Relaxed structures: Al0.25Ga0.75As0.8125P0.1875/AlAs on GaAs(001)

Each layer is strained to the substrate's lattice, and an alloy is one quasirandom cell.

A superlattice of the two layers (Al31As43Ga17P5), relaxed in r2SCAN:
96
Lattice="7.9917 0 0 0 7.9917 0 0 0 33.7807" pbc="T T T"
Ga 3.994 0.008 0.702
Ga 4.042 3.985 0.731
Al 7.947 3.997 0.71
Al 0.003 7.989 0.675
As 1.985 0.012 2.114
As 6.005 0.006 2.092
As 1.988 3.983 2.088
P 6.003 3.986 2.09
Ga 5.993 5.946 3.447
Al 1.952 2.014 3.535
Ga 6.032 2.04 3.482
Ga 1.997 5.978 3.495
As 4.008 2.015 4.878
P 7.972 2.016 4.88
As 4.011 5.977 4.882
As 7.974 5.98 4.884
Al 7.979 0.048 6.227
Ga 4.006 0.003 6.269
Ga 4.044 3.992 6.314
Ga 7.944 3.954 6.276
As 1.987 0.007 7.66
As 6.003 0.005 7.662
As 1.992 3.988 7.66
P 6 3.988 7.661
Ga 5.992 2.044 9.032
Ga 5.999 5.947 9.022
Ga 1.999 2.007 9.082
Ga 1.992 5.984 9.071
As 4.013 2.016 10.469
As 7.974 2.015 10.471
As 4.013 5.976 10.467
As 7.973 5.976 10.467
Al 7.981 7.989 11.845
Ga 4.009 0.005 11.861
Ga 4.043 3.99 11.915
Al 7.95 3.998 11.901
As 1.99 0.011 13.256
As 6.004 0.006 13.274
As 1.992 3.986 13.274
P 6.004 3.989 13.277
Ga 5.994 5.949 14.629
Al 1.957 1.998 14.699
Ga 6.036 2.042 14.666
Ga 2 5.996 14.66
As 4.003 2.005 16.058
P 7.986 2.006 16.055
As 4.006 5.988 16.064
As 7.984 5.988 16.062
Al 7.98 0.046 17.421
Al 0 3.952 17.435
Al 4.01 0.005 17.462
Al 3.998 3.992 17.477
As 1.988 0.009 18.85
As 6.006 0.009 18.873
As 1.988 3.988 18.871
As 6.006 3.989 18.874
Al 1.997 1.994 20.291
Al 5.996 1.999 20.298
Al 1.988 5.999 20.274
Al 6.005 5.995 20.283
As 0.002 1.997 21.715
As 3.995 1.997 21.71
As 0.003 5.996 21.71
As 3.994 5.996 21.691
Al 0.001 0 23.131
Al 0.001 3.997 23.129
Al 3.995 4.001 23.122
Al 3.996 7.988 23.124
As 2 3.998 24.547
As 5.992 3.998 24.546
As 2 7.991 24.547
As 5.992 7.991 24.546
Al 1.998 1.998 25.965
Al 5.993 1.997 25.966
Al 1.998 5.994 25.967
Al 5.993 5.995 25.968
As 0.001 1.996 27.387
As 3.994 1.997 27.386
As 0.001 5.995 27.387
As 3.994 5.995 27.386
Al 3.991 0 28.808
Al 3.995 3.996 28.802
Al 7.991 3.997 28.805
Al 0.004 7.991 28.812
As 2 3.997 30.222
As 5.99 3.997 30.222
As 2 7.99 30.243
As 5.991 7.99 30.222
Al 5.994 1.997 31.638
Al 5.989 5.995 31.643
Al 1.997 2.009 31.652
Al 2.001 5.982 31.658
As 4.002 2.005 33.061
As 7.984 2.007 33.06
As 4.003 5.985 33.079
As 7.983 5.983 33.059
